Relaxed crystal structures

CsCdSbTe3 (Cmcm), relaxed in r2SCAN+rVV10:
{"group": "Cmcm", "cell": {"a": 4.53, "b": 16.547, "c": 11.73}, "sites": [["Cs", "4c", 0, 0.2529, 0.25], ["Cd", "4c", 0, 0.5458, 0.25], ["Sb", "4a", 0, 0, 0], ["Te", "4c", 0, 0.9403, 0.25], ["Te", "8f", 0, 0.3738, 0.5399]]}

Ag5SbTe4 (Cmc21), relaxed in r2SCAN+rVV10:
{"group": "Cmc2_1", "cell": {"a": 8.485, "b": 13.569, "c": 9.324}, "sites": [["Ag", "4a", 0, 0.8498, 0.17], ["Ag", "8b", 0.1847, 0.0454, 0.2813], ["Ag", "8b", 0.3254, 0.1015, -0.0132], ["Sb", "4a", 0, 0.2994, 0.0959], ["Te", "4a", 0, 0.0195, 0.0129], ["Te", "4a", 0, 0.4983, 0.1907], ["Te", "8b", 0.2434, 0.2523, 0.287]]}

Ag4AuSbTe4 (Cmc21), relaxed in r2SCAN+rVV10:
{"group": "Cmc2_1", "cell": {"a": 8.413, "b": 13.38, "c": 9.523}, "sites": [["Au", "4a", 0, 0.8499, 0.168], ["Ag", "8b", 0.1832, 0.0417, 0.2696], ["Ag", "8b", 0.3243, 0.1011, -0.0228], ["Sb", "4a", 0, 0.2969, 0.0912], ["Te", "4a", 0, 0.0119, 0.0053], ["Te", "4a", 0, 0.4988, 0.1785], ["Te", "8b", 0.2466, 0.2523, 0.2804]]}

Ag3SbTe3 (Cc), relaxed in r2SCAN+rVV10:
{"group": "Cc", "cell": {"a": 9.279, "b": 12.143, "c": 7.909, "beta": 117.05}, "sites": [["Ag", "4a", 0, 0.0474, 0], ["Ag", "4a", 0.1421, 0.4027, 0.2688], ["Ag", "4a", 0.2295, 0.1713, 0.318], ["Sb", "4a", 0.3835, 0.2439, 0.925], ["Te", "4a", 0.092, 0.2634, 0.9598], ["Te", "4a", 0.292, 0.4238, 0.6709], ["Te", "4a", 0.3011, 0.0725, 0.6565]]}

RbAg2SbTe4 (I-42m), relaxed in r2SCAN+rVV10:
{"group": "I-42m", "cell": {"a": 7.652, "c": 9.552}, "sites": [["Rb", "2b", 0, 0, 0.5], ["Ag", "4d", 0, 0.5, 0.25], ["Sb", "2a", 0, 0, 0], ["Te", "8i", 0.2059, 0.2059, 0.1654]]}

RbAg2SbTe3 (Cm), relaxed in r2SCAN+rVV10:
{"group": "Cm", "cell": {"a": 8.709, "b": 11.683, "c": 4.944, "beta": 118.52}, "sites": [["Rb", "2a", 0, 0, 0], ["Ag", "4b", 0.1484, 0.2149, 0.6512], ["Sb", "2a", 0.6, 0, 0.3244], ["Te", "2a", 0.323, 0, 0.7469], ["Te", "4b", 0.2756, 0.303, 0.2552]]}

CsHgSbTe3 (P21/m), relaxed in r2SCAN+rVV10:
{"group": "P2_1/m", "cell": {"a": 12.033, "b": 4.554, "c": 9.547, "beta": 119.73}, "sites": [["Cs", "2e", 0.7225, 0.25, 0.4496], ["Hg", "2e", 0.6289, 0.75, 0.0476], ["Sb", "2e", 0.8815, 0.25, 0.0589], ["Te", "2e", 0.5573, 0.25, 0.8345], ["Te", "2e", 0.1506, 0.25, 0.1822], ["Te", "2e", 0.8918, 0.75, 0.283]]}

AgHgSbTe3 (Cc), relaxed in r2SCAN+rVV10:
{"group": "Cc", "cell": {"a": 8.495, "b": 12.286, "c": 8.96, "beta": 118.72}, "sites": [["Ag", "4a", 0.148, 0.2022, 0.326], ["Hg", "4a", 0.166, 0.1904, 0.8178], ["Sb", "4a", 0.6349, -0.0007, 0.2128], ["Te", "4a", 0.3395, 0.0108, 0.385], ["Te", "4a", 0.2855, 0.3127, 0.1357], ["Te", "4a", 0.2851, 0.3193, 0.6277]]}

AgHgSbTe3 (Cc), relaxed in PBE:
{"group": "Cc", "cell": {"a": 8.702, "b": 12.448, "c": 9.283, "beta": 119.58}, "sites": [["Ag", "4a", 0.148, 0.2, 0.326], ["Hg", "4a", 0.166, 0.1941, 0.8188], ["Sb", "4a", 0.6258, -0.0005, 0.1883], ["Te", "4a", 0.3357, 0.0093, 0.365], ["Te", "4a", 0.2808, 0.3079, 0.1368], ["Te", "4a", 0.2826, 0.3157, 0.6255]]}

Ag2AuSbTe3 (Cc), relaxed in r2SCAN+rVV10:
{"group": "Cc", "cell": {"a": 9.375, "b": 12.351, "c": 7.812, "beta": 117.41}, "sites": [["Ag", "4a", 0, 0.0494, 0], ["Ag", "4a", 0.1233, 0.414, 0.2607], ["Au", "4a", 0.2026, 0.1889, 0.3079], ["Sb", "4a", 0.3776, 0.247, 0.9192], ["Te", "4a", 0.0876, 0.2651, 0.9523], ["Te", "4a", 0.2893, 0.4277, 0.6709], ["Te", "4a", 0.2863, 0.0833, 0.6324]]}

Ag3Au2SbTe4 (Cmc21), relaxed in r2SCAN+rVV10:
{"group": "Cmc2_1", "cell": {"a": 8.6, "b": 13.122, "c": 9.428}, "sites": [["Ag", "4a", 0, 0.849, 0.17], ["Ag", "8b", 0.1839, 0.0379, 0.2812], ["Au", "8b", 0.3344, 0.1049, -0.0185], ["Sb", "4a", 0, 0.2908, 0.0953], ["Te", "4a", 0, 0.0248, 0.015], ["Te", "4a", 0, 0.5018, 0.1777], ["Te", "8b", 0.2438, 0.2533, 0.2899]]}

Ag4AuSbTe4 (Cc), relaxed in r2SCAN+rVV10:
{"group": "Cc", "cell": {"a": 8.604, "b": 13.074, "c": 9.486, "beta": 94.15}, "sites": [["Ag", "4a", 0, 0.82, 0.17], ["Ag", "4a", 0.2246, 0.0276, 0.3259], ["Ag", "4a", 0.8584, 0.0358, 0.2967], ["Au", "4a", 0.4046, 0.1253, 1.0095], ["Ag", "4a", 0.7295, 0.0886, 1.0103], ["Sb", "4a", 0.0181, 0.2921, 0.1243], ["Te", "4a", 0.0366, 0.0107, 0.0504], ["Te", "4a", 0.0265, 0.5029, 0.2111], ["Te", "4a", 0.2652, 0.2464, 0.324], ["Te", "4a", 0.7843, 0.2516, 0.3105]]}

Ag2AuSbTe3 (Cc), relaxed in r2SCAN+rVV10:
{"group": "Cc", "cell": {"a": 7.634, "b": 12.089, "c": 9.38, "beta": 115.26}, "sites": [["Ag", "4a", 0, 0.0568, 0], ["Ag", "4a", 0.2972, 0.4213, 0.1353], ["Au", "4a", 0.3257, 0.1902, 0.2085], ["Sb", "4a", 0.9364, 0.2672, 0.3866], ["Te", "4a", 0.9749, 0.2786, 0.0962], ["Te", "4a", 0.6979, 0.4563, 0.3102], ["Te", "4a", 0.6667, 0.0915, 0.2931]]}
